Relaxed surfaces of Li2TiN2 (Pmma)

Miller indices refer to the conventional cell with roughly a = 6.6 Å, b = 3.3 Å, c = 4.8 Å. A slab's termination, or an adsorbate's site, needn't be the most stable one. Unless it was free, the lattice is the bulk crystal's, which may come from another functional.

A (001) slab (12 Li, 12 N and 6 Ti atoms), relaxed in r2SCAN:
30
Lattice="3.3219 0 0 0 6.6377 0 0 0 28.2487" pbc="T T F"
N 0 4.978 7.467
Li 0 0.243 8.134
Li 0 3.076 8.134
Ti 1.661 4.978 8.33
N 1.661 0.043 9.286
N 1.661 3.276 9.286
Ti 1.661 1.659 10.308
Li 0 3.706 10.562
Li 0 6.251 10.562
N 0 1.659 11.287
N 0 4.978 12.159
Li 0 0.402 12.881
Li 0 2.916 12.881
Ti 1.661 4.978 13.134
N 1.661 0 14.124
N 1.661 3.319 14.124
Ti 1.661 1.659 15.115
Li 0 3.721 15.368
Li 0 6.235 15.368
N 0 1.659 16.09
N 0 4.978 16.962
Li 0 0.387 17.687
Li 0 2.932 17.687
Ti 1.661 4.978 17.941
N 1.661 3.362 18.962
N 1.661 6.595 18.962
Ti 1.661 1.659 19.919
Li 0 3.562 20.115
Li 0 6.395 20.115
N 0 1.659 20.782
